Relaxed structures from a DFT study of Al substituting for Ir at the asymmetric 52.2° grain boundary (3 -4 0)/(2 -11 10) (Σ75) in CsCl-type IrAl

They can include metastable forms and reference structures, such as a clean host or a free molecule. Learned potentials proposed many of the starting structures, and made any amorphous part.

A form of the boundary (Al167Ir151), relaxed in r2SCAN:
318
Lattice="8.9808 0 -0.006 -2.9936 14.968 0.0044 -2.7684 -4.1574 33.0624" pbc="T T T"
Ir 4.49 0 0
Ir 7.463 0.009 -0.004
Ir -1.498 14.965 0.003
Al 0.007 12.879 0.321
Al 3.001 12.883 0.323
Al 5.996 12.88 0.322
Ir -1.489 10.776 0.604
Ir 1.505 10.776 0.599
Ir 4.501 10.779 0.593
Al 0.005 8.671 0.906
Al 2.997 8.673 0.909
Al 5.989 8.675 0.914
Ir 1.491 6.584 1.189
Ir 4.484 6.586 1.189
Ir 7.48 6.584 1.192
Al -0.007 4.493 1.499
Al 2.98 4.492 1.493
Al 5.976 4.494 1.495
Ir 1.491 2.374 1.77
Ir 4.479 2.379 1.769
Ir 7.479 2.385 1.764
Al 0.004 0.286 2.118
Al 2.998 0.283 2.111
Al 5.989 0.286 2.112
Ir -1.485 13.171 2.411
Ir 1.506 13.178 2.387
Ir 4.506 13.172 2.392
Al 0.003 11.065 2.69
Al 3.022 11.064 2.679
Al 5.998 11.065 2.7
Ir -1.484 8.966 3.001
Ir 1.497 8.955 2.991
Ir 4.49 8.974 2.991
Al -0.014 6.874 3.336
Al 2.987 6.879 3.329
Al 5.973 6.877 3.32
Ir 1.481 4.788 3.557
Ir 4.467 4.784 3.551
Ir 7.468 4.781 3.556
Al 0.004 2.678 3.846
Al 5.956 2.674 3.829
Al 2.971 2.688 3.855
Ir 1.514 0.579 4.209
Ir 4.488 0.574 4.197
Ir 7.488 0.581 4.18
Al 3.026 13.459 4.54
Al -2.954 13.455 4.569
Al 0.012 13.463 4.576
Ir 1.528 11.345 4.691
Ir 4.521 11.364 4.74
Ir -1.481 11.357 4.763
Al 6.028 9.242 5.112
Al 0.067 9.244 5.218
Al 2.915 9.253 5.198
Ir 1.482 7.15 5.429
Ir -1.523 7.155 5.396
Ir 4.47 7.163 5.371
Al -0.016 5.086 5.728
Al 5.914 5.115 5.684
Ir 7.44 2.966 5.827
Al 2.967 5.114 5.765
Ir 1.476 2.977 5.907
Ir 4.458 2.971 5.884
Al 0.087 0.852 6.348
Al 5.929 0.84 6.387
Al 3.013 0.889 6.456
Ir 4.544 13.733 6.595
Ir 1.538 13.751 6.614
Al 0.163 11.584 6.727
Al 2.979 11.547 6.792
Ir -1.429 13.746 6.758
Al -2.967 11.617 6.904
Ir 4.53 9.514 7.056
Ir -1.403 9.563 7.193
Al -0.072 7.382 7.574
Al 2.899 7.589 7.59
Ir -1.627 5.358 7.738
Al 5.921 3.202 7.846
Al -0.213 3.229 7.862
Al 2.987 3.299 7.931
Ir 1.349 5.271 7.948
Ir 4.43 5.443 7.884
Al 5.933 7.615 7.938
Ir 7.529 1.059 8.271
Al 0.623 9.652 8.622
Al 3.347 -0.654 8.852
Al 4.398 10.958 8.946
Al -1.038 11.766 8.921
Ir 1.608 11.93 8.878
Al 3.408 13.796 9.008
Ir -3.069 13.098 9.088
Al 0.905 0.553 9.197
Al 5.515 1.317 9.726
Ir 3.057 1.845 9.845
Ir 7.133 3.511 9.94
Al 1.12 3.383 9.975
Al 4.547 4.066 10.035
Al -0.334 5.642 9.993
Ir 1.238 7.736 10.11
Ir 6.129 6.246 10.161
Al 3.594 6.731 10.16
Al -1.425 8.388 10.338
Al 2.502 9.898 10.702
Ir -0.038 10.544 10.869
Al -2.542 11.299 11.008
Ir 3.978 11.993 11.06
Al 1.513 12.709 11.21
Ir -0.966 13.353 11.209
Al -0.463 -0.845 11.338
Ir 6.08 -0.26 11.618
Al -1.322 1.775 11.645
Al 3.607 0.347 11.674
Ir 1.094 1.107 11.779
Ir 5.13 2.485 11.963
Al 2.667 3.201 12.033
Ir 0.14 3.928 12.12
Al 6.615 4.611 12.142
Ir 4.121 5.312 12.241
Al 1.633 5.966 12.151
Ir -0.872 6.716 12.34
Al 5.559 7.506 12.259
Ir 3.078 8.09 12.536
Al 0.602 8.765 12.593
Ir -1.933 9.502 12.761
Al 4.565 10.152 12.751
Ir 2.069 10.903 13.029
Al -0.456 11.625 13.116
Ir -2.952 12.321 13.27
Al 3.561 13.002 13.394
Ir 4.032 -1.295 13.529
Al 1.567 -0.571 13.558
Ir -0.901 0.142 13.732
Al 5.598 0.83 13.833
Ir 3.127 1.53 13.951
Al 0.604 2.23 13.98
Ir -1.885 2.923 14.103
Al 4.615 3.632 14.18
Ir 2.11 4.325 14.272
Al -0.402 5.028 14.327
Ir 6.102 5.731 14.419
Al 3.593 6.418 14.478
Ir 1.081 7.092 14.569
Al -1.401 7.802 14.637
Ir 5.074 8.494 14.74
Al 2.591 9.176 14.848
Ir 0.102 9.889 14.975
Al -2.404 10.579 15.062
Ir 4.083 11.281 15.211
Al 1.591 11.973 15.335
Ir -0.922 12.692 15.444
Al -0.412 -1.555 15.559
Ir 6.078 -0.872 15.679
Al 3.585 -0.164 15.799
Ir 1.103 0.541 15.884
Al -1.395 1.241 16
Ir 5.105 1.929 16.129
Al 2.602 2.636 16.2
Ir 0.111 3.323 16.288
Al -2.389 4.018 16.359
Ir 4.098 4.716 16.444
Al 1.598 5.408 16.531
Ir -0.901 6.1 16.617
Al 5.585 6.798 16.702
Ir 3.085 7.493 16.773
Al 0.595 8.18 16.861
Ir -1.908 8.886 16.932
Al 4.592 9.575 17.061
Ir 2.093 10.274 17.177
Al -0.388 10.98 17.262
Ir -2.882 11.688 17.383
Al 3.609 12.371 17.502
Ir 4.119 -1.876 17.617
Al 1.606 -1.157 17.726
Ir -0.887 -0.465 17.85
Al 5.601 0.236 18
Ir 3.095 0.927 18.086
Al 0.605 1.64 18.213
Ir -1.878 2.322 18.321
Al 4.597 3.014 18.424
Ir 2.116 3.724 18.492
Al -0.396 4.398 18.584
Ir -2.906 5.085 18.643
Al 3.599 5.788 18.734
Ir 1.087 6.491 18.789
Al -1.418 7.183 18.881
Ir 5.081 7.893 18.958
Al 2.593 8.586 19.081
Ir 0.07 9.286 19.11
Al -2.401 9.986 19.229
Ir 4.098 10.674 19.33
Al 1.63 11.387 19.503
Ir -0.835 12.111 19.532
Al -0.364 -2.186 19.667
Ir 6.149 -1.505 19.792
Al 3.653 -0.809 19.945
Ir 1.128 -0.087 20.032
Al -1.368 0.664 20.31
Ir 5.13 1.314 20.3
Al 2.595 2.051 20.468
Ir 0.118 2.726 20.526
Ir 4.069 4.1 20.721
Al -2.362 3.31 20.803
Ir -0.924 5.504 20.82
Al 1.564 4.85 20.91
Al -3.419 6.205 20.92
Ir 3.057 6.887 20.941
Al 0.529 7.615 21.028
Ir -1.934 8.331 21.098
Ir 2.102 9.709 21.282
Al 4.518 9.041 21.416
Al -0.411 10.469 21.387
Ir -2.884 11.076 21.443
Al 3.659 11.661 21.723
Ir 4.163 -2.538 21.853
Al 1.684 -1.893 21.851
Ir -0.782 -1.177 22.001
Al 5.738 -0.483 22.053
Ir 3.234 0.272 22.192
Al 0.695 0.918 22.359
Al 4.622 2.428 22.723
Al -0.398 4.085 22.901
Ir -2.932 4.57 22.901
Ir 1.959 3.079 22.951
Al -1.351 6.75 23.026
Al 3.53 5.174 23.068
Ir -3.936 7.304 23.121
Al 2.077 7.433 23.086
Ir 0.14 8.971 23.216
Al -2.318 9.499 23.335
Al 2.292 10.263 23.864
Ir 6.265 -2.282 23.973
Al -0.211 -2.98 24.053
Al 4.235 -0.95 24.14
Al -1.202 -0.142 24.115
Ir 1.589 -1.114 24.184
Al -0.151 11.47 24.209
Al 2.574 1.164 24.44
Ir -4.332 9.757 24.79
Al -2.736 3.201 25.123
Ir 1.848 5.545 25.113
Al 0.21 7.517 25.13
Ir -1.233 5.373 25.177
Al -2.725 7.614 25.215
Al 3.41 7.587 25.199
Ir 4.824 5.458 25.323
Al 0.298 3.227 25.471
Al 3.268 3.434 25.487
Ir 4.6 1.253 25.869
Ir -1.333 1.302 26.005
Al 6.164 -0.801 26.157
Ir 4.625 -2.93 26.304
Al 3.033 -0.768 26.334
Al 0.218 -0.731 26.269
Ir 1.659 -2.935 26.447
Ir -1.347 -2.917 26.466
Al 0.183 9.927 26.605
Al -2.732 9.976 26.674
Al 3.109 9.963 26.713
Ir -4.243 7.849 27.234
Ir -1.262 7.845 27.177
Ir 1.72 7.839 27.154
Al 0.23 5.702 27.297
Al 3.213 5.73 27.333
Al -2.717 5.701 27.377
Ir 1.715 3.666 27.632
Ir -1.273 3.653 27.691
Ir 4.719 3.661 27.665
Al 3.13 1.572 27.843
Al -2.831 1.573 27.949
Al 0.281 1.563 27.864
Ir -1.325 -0.548 28.321
Ir 4.678 -0.541 28.298
Ir 1.668 -0.529 28.37
Al 0.171 -2.644 28.521
Al 3.185 -2.647 28.485
Al 6.15 -2.639 28.492
Ir -4.291 10.235 28.881
Ir -1.291 10.242 28.864
Ir 1.682 10.237 28.852
Al -2.76 8.142 29.233
Al 0.226 8.128 29.206
Al 3.192 8.138 29.215
Ir -4.271 6.035 29.506
Ir -1.27 6.032 29.511
Ir 1.716 6.028 29.504
Al -2.776 3.939 29.742
Al 0.21 3.937 29.732
Al 3.21 3.942 29.725
Ir -1.293 1.841 30.07
Ir 1.7 1.861 30.071
Ir 4.681 1.85 30.06
Al -2.802 -0.249 30.361
Al 0.175 -0.248 30.382
Al 3.194 -0.249 30.371
Ir -1.31 -2.356 30.669
Ir 1.691 -2.362 30.674
Ir 4.682 -2.356 30.65
Al -2.792 10.53 30.949
Al 3.193 10.529 30.943
Al 0.199 10.533 30.951
Ir -4.283 8.431 31.297
Ir -1.282 8.437 31.292
Ir 1.705 8.442 31.291
Al -2.78 6.322 31.566
Al 0.216 6.324 31.568
Al 3.204 6.323 31.562
Ir -4.284 4.232 31.869
Ir -1.288 4.23 31.872
Ir 1.705 4.232 31.872
Al -2.792 2.141 32.147
Al 0.2 2.143 32.153
Al 3.192 2.145 32.155
Ir -1.304 0.037 32.468
Ir 1.692 0.04 32.462
Ir 4.686 0.04 32.457
Al -2.799 -2.064 32.739
Al 0.196 -2.067 32.739
Al 3.19 -2.064 32.741

A form of the boundary (Al167Ir151), relaxed in r2SCAN:
318
Lattice="8.9808 0 -0.0026 -2.9936 14.968 -0.0045 3.112 -4.3806 32.9396" pbc="T T T"
Ir 4.49 0 0
Ir -1.497 14.958 0.012
Al 0.01 12.877 0.329
Al 3.005 12.879 0.321
Al 5.995 12.881 0.324
Ir -1.484 10.775 0.602
Ir 1.505 10.769 0.61
Ir 4.502 10.778 0.598
Al 0.003 8.673 0.922
Al 2.997 8.675 0.913
Al 5.989 8.676 0.911
Ir 1.489 6.583 1.196
Ir 4.484 6.592 1.179
Ir 7.476 6.59 1.187
Al -0.015 4.493 1.496
Al 2.982 4.493 1.488
Al 5.971 4.497 1.483
Ir 1.487 2.38 1.765
Ir 4.486 2.379 1.753
Ir 7.475 2.382 1.767
Al 3.003 0.283 2.121
Al 6 0.283 2.106
Al 8.98 0.288 2.121
Ir -1.477 13.161 2.413
Ir 1.515 13.157 2.402
Ir 4.507 13.181 2.387
Al 0.016 11.061 2.71
Al 3.002 11.064 2.694
Al 6.016 11.063 2.685
Ir -1.498 8.977 3.012
Ir 1.5 8.966 3.015
Ir 4.493 8.969 2.987
Al -0.021 6.878 3.327
Al 2.969 6.88 3.32
Al 5.974 6.884 3.324
Ir 4.469 4.792 3.525
Ir 7.449 4.792 3.548
Ir 1.474 4.779 3.553
Al 2.988 2.672 3.824
Al 5.972 2.678 3.834
Al -0.023 2.676 3.852
Ir 1.506 0.584 4.188
Ir 4.521 0.563 4.171
Ir 7.492 0.575 4.206
Al 6.034 13.47 4.55
Al 0.054 13.46 4.571
Al 3.019 13.47 4.567
Ir 4.537 11.351 4.7
Ir -1.457 11.352 4.781
Ir 1.514 11.354 4.773
Al 0.011 9.231 5.161
Al 3.05 9.244 5.203
Al 5.924 9.263 5.229
Ir 1.45 7.148 5.399
Ir 4.454 7.168 5.398
Ir 7.443 7.162 5.395
Al -0.11 5.096 5.669
Al 2.993 5.114 5.69
Ir 1.479 2.979 5.848
Ir 4.466 2.975 5.841
Al 5.892 5.113 5.775
Ir 7.437 2.956 5.876
Al 3.104 0.891 6.301
Al 8.965 0.844 6.421
Al 6.026 0.906 6.576
Ir 4.554 13.736 6.618
Ir -1.403 13.778 6.614
Al 3.153 11.571 6.719
Ir 1.585 13.751 6.718
Al 6.03 11.59 6.809
Al 0.042 11.578 6.938
Ir 1.601 9.514 7.19
Ir 7.505 9.519 7.17
Al 5.823 7.515 7.532
Al 2.965 7.244 7.591
Ir 1.314 5.354 7.706
Al -0.087 3.206 7.803
Al 3.005 3.567 7.81
Al 5.813 3.348 7.884
Ir 7.327 5.417 7.874
Al -0.085 7.559 7.892
Ir 1.708 1.181 8.297
Al 3.647 9.56 8.574
Ir 4.669 11.836 8.847
Al 6.483 -0.767 8.892
Al 4.049 0.248 8.942
Al 2.005 11.7 8.937
Ir -0.065 13.001 9.023
Al 7.262 11.067 9.121
Al 6.486 13.745 9.061
Al 8.508 1.283 9.656
Ir 6.014 1.727 9.718
Ir 1.03 3.489 9.925
Ir 5.001 4.615 9.944
Al 2.602 5.538 9.922
Al 3.481 2.522 9.969
Al 7.507 4.014 9.979
Ir 0.072 6.196 10.141
Al 6.551 6.793 10.094
Ir 4.082 7.623 10.115
Al 1.506 8.43 10.165
Ir -1.017 9.002 10.411
Al 5.506 9.788 10.64
Ir 2.986 10.436 10.842
Al 0.341 11.156 10.886
Ir 2.023 13.203 11.146
Al 4.637 12.529 11.178
Al 2.43 -1.105 11.286
Ir 9.01 -0.351 11.525
Al 6.542 0.232 11.578
Ir 4.027 0.935 11.726
Al 1.556 1.655 11.657
Ir 8.031 2.416 11.897
Al 5.541 3.062 11.893
Ir 3.063 3.82 12.052
Al 0.545 4.536 12.107
Ir 7.02 5.217 12.192
Al 4.539 5.917 12.151
Ir 2.058 6.614 12.304
Al -0.461 7.33 12.344
Ir 6.01 7.981 12.505
Al 3.534 8.665 12.565
Ir 1.023 9.387 12.711
Al 7.483 10.135 12.7
Ir 5.023 10.766 13.006
Al 2.511 11.507 13.065
Ir 0.028 12.165 13.209
Al 6.56 12.805 13.185
Ir 7.011 -1.412 13.447
Al 4.536 -0.74 13.51
Ir 2.048 -0.002 13.65
Al 8.543 0.711 13.75
Ir 6.064 1.405 13.862
Al 3.553 2.096 13.906
Ir 1.07 2.813 14.019
Al 7.538 3.514 14.11
Ir 5.048 4.206 14.197
Al 2.544 4.92 14.26
Ir 0.046 5.61 14.37
Al 6.527 6.308 14.438
Ir 4.032 6.987 14.527
Al 1.533 7.693 14.594
Ir 8.016 8.389 14.703
Al 5.533 9.07 14.821
Ir 3.013 9.759 14.945
Al 0.535 10.47 15.033
Ir 7.029 11.166 15.165
Al 4.539 11.858 15.271
Ir 2.043 12.57 15.396
Al 2.541 -1.694 15.49
Ir 9.034 -1.004 15.585
Al 6.546 -0.29 15.71
Ir 4.059 0.413 15.811
Al 1.56 1.098 15.912
Ir 8.066 1.815 16.027
Al 5.554 2.507 16.112
Ir 3.06 3.2 16.205
Al 0.565 3.886 16.292
Ir 7.046 4.594 16.39
Al 4.545 5.288 16.469
Ir 2.044 5.981 16.549
Al 8.524 6.689 16.647
Ir 6.029 7.376 16.734
Al 3.535 8.069 16.827
Ir 1.023 8.76 16.912
Al 7.53 9.477 17.027
Ir 5.03 10.162 17.128
Al 2.543 10.865 17.229
Ir 0.056 11.58 17.354
Al 6.549 12.27 17.449
Ir 7.047 -1.994 17.543
Al 4.551 -1.283 17.668
Ir 2.06 -0.591 17.774
Al 8.555 0.106 17.905
Ir 6.077 0.817 17.993
Al 3.556 1.505 18.118
Ir 1.073 2.187 18.236
Al 7.557 2.883 18.345
Ir 5.057 3.588 18.412
Al 2.563 4.267 18.501
Ir 9.043 4.966 18.569
Al 6.545 5.656 18.679
Ir 4.041 6.37 18.742
Al 1.552 7.062 18.829
Ir 8.02 7.763 18.92
Al 5.536 8.479 19.032
Ir 3.025 9.171 19.077
Al 0.546 9.865 19.189
Ir 7.042 10.578 19.289
Al 4.554 11.316 19.429
Ir 2.079 11.988 19.492
Ir 9.062 -1.589 19.73
Al 2.53 -2.23 19.753
Al 6.579 -0.932 19.874
Ir 4.066 -0.19 19.933
Al 1.607 0.44 20.239
Ir 8.066 1.188 20.228
Al 5.555 1.91 20.374
Ir 3.08 2.595 20.434
Al 9.551 3.245 20.595
Ir 7.031 3.961 20.635
Ir 2.069 5.359 20.747
Al 4.55 4.659 20.788
Al 8.544 6.04 20.832
Ir 6.026 6.755 20.887
Al 3.549 7.514 21.046
Ir 1.059 8.159 21.042
Ir 5.063 9.64 21.213
Al 7.533 8.921 21.282
Al 2.548 10.343 21.361
Ir 0.079 10.927 21.414
Al 6.66 11.68 21.653
Ir 7.066 -2.627 21.793
Al 4.452 -1.953 21.761
Al 8.748 -0.581 22.053
Ir 6.103 0.14 22.097
Al 3.584 0.788 22.299
Ir 10.107 1.573 22.528
Al 7.584 2.146 22.774
Ir 5.007 2.953 22.824
Al 2.538 3.783 22.844
Ir 9.018 4.379 22.798
Al 6.488 5.037 23.017
Ir 4.089 5.96 22.995
Al 1.583 6.562 22.96
Ir 8.06 7.087 23.014
Al 5.609 8.053 22.97
Ir 3.075 8.848 23.221
Al 0.581 9.293 23.283
Al 1.827 -0.492 23.818
Al 2.604 -3.17 23.878
Ir 9.155 -2.425 23.916
Al 7.084 -1.124 24.002
Al 5.04 10.327 23.997
Al 2.606 11.342 24.047
Ir 4.421 -1.26 24.092
Al 5.442 1.016 24.365
Ir 7.381 9.394 24.642
Al 9.175 3.017 25.047
Ir 1.762 5.159 25.065
Al 6.084 7.009 25.129
Al 3.277 7.228 25.054
Al 9.176 7.37 25.136
Ir 7.776 5.221 25.233
Al 6.124 3.331 25.348
Al 3.266 3.061 25.407
Ir 7.488 1.061 25.749
Ir 1.584 1.056 25.769
Al 9.048 -1.002 26.001
Al 3.059 -1.015 26.13
Ir 7.505 -3.176 26.221
Al 5.936 -0.995 26.22
Ir 4.536 -3.16 26.321
Ir 10.492 -3.202 26.325
Al 3.064 9.669 26.363
Al 0.125 9.732 26.518
Al 5.985 9.684 26.638
Ir 1.653 7.62 27.063
Ir 4.624 7.6 27.098
Ir 7.611 7.597 27.091
Al 3.198 5.462 27.163
Al 6.096 5.461 27.249
Al 9.2 5.48 27.27
Ir 1.646 3.414 27.544
Ir 4.635 3.407 27.541
Ir 7.639 3.427 27.54
Al 3.166 1.313 27.71
Al 6.039 1.331 27.736
Al 9.079 1.345 27.778
Ir 4.553 -0.776 28.239
Ir 7.575 -0.778 28.166
Ir 10.547 -0.777 28.158
Al 3.055 -2.894 28.389
Al 6.07 -2.894 28.372
Al 9.035 -2.885 28.368
Ir 1.598 10.001 28.733
Ir 4.568 10.012 28.768
Ir 7.584 9.992 28.751
Al 3.117 7.897 29.104
Al 6.102 7.904 29.115
Al 9.113 7.9 29.087
Ir 1.64 5.784 29.391
Ir 4.621 5.784 29.414
Ir 7.615 5.796 29.386
Al 3.116 3.692 29.615
Al 6.121 3.696 29.619
Al 9.11 3.698 29.612
Ir 7.59 1.609 29.924
Ir 10.588 1.599 29.927
Ir 4.596 1.607 29.952
Al 6.088 -0.488 30.245
Al 9.074 -0.485 30.229
Al 3.073 -0.488 30.254
Ir 7.575 -2.581 30.537
Ir 10.566 -2.585 30.526
Ir 4.583 -2.605 30.552
Al 0.109 10.288 30.818
Al 3.089 10.293 30.833
Al 6.086 10.293 30.818
Ir 1.614 8.194 31.172
Ir 4.603 8.196 31.186
Ir 7.603 8.196 31.173
Al 9.105 6.082 31.443
Al 3.119 6.079 31.456
Al 6.108 6.083 31.451
Ir 7.601 3.992 31.743
Ir 1.613 3.986 31.752
Ir 4.606 3.983 31.76
Al 3.1 1.9 32.028
Al 6.092 1.901 32.026
Al 9.087 1.903 32.016
Ir 4.588 -0.203 32.341
Ir 7.585 -0.194 32.329
Ir 10.574 -0.2 32.337
Al 3.095 -2.305 32.615
Al 6.084 -2.304 32.618
Al 9.08 -2.301 32.609
Ir 7.593 10.586 32.922
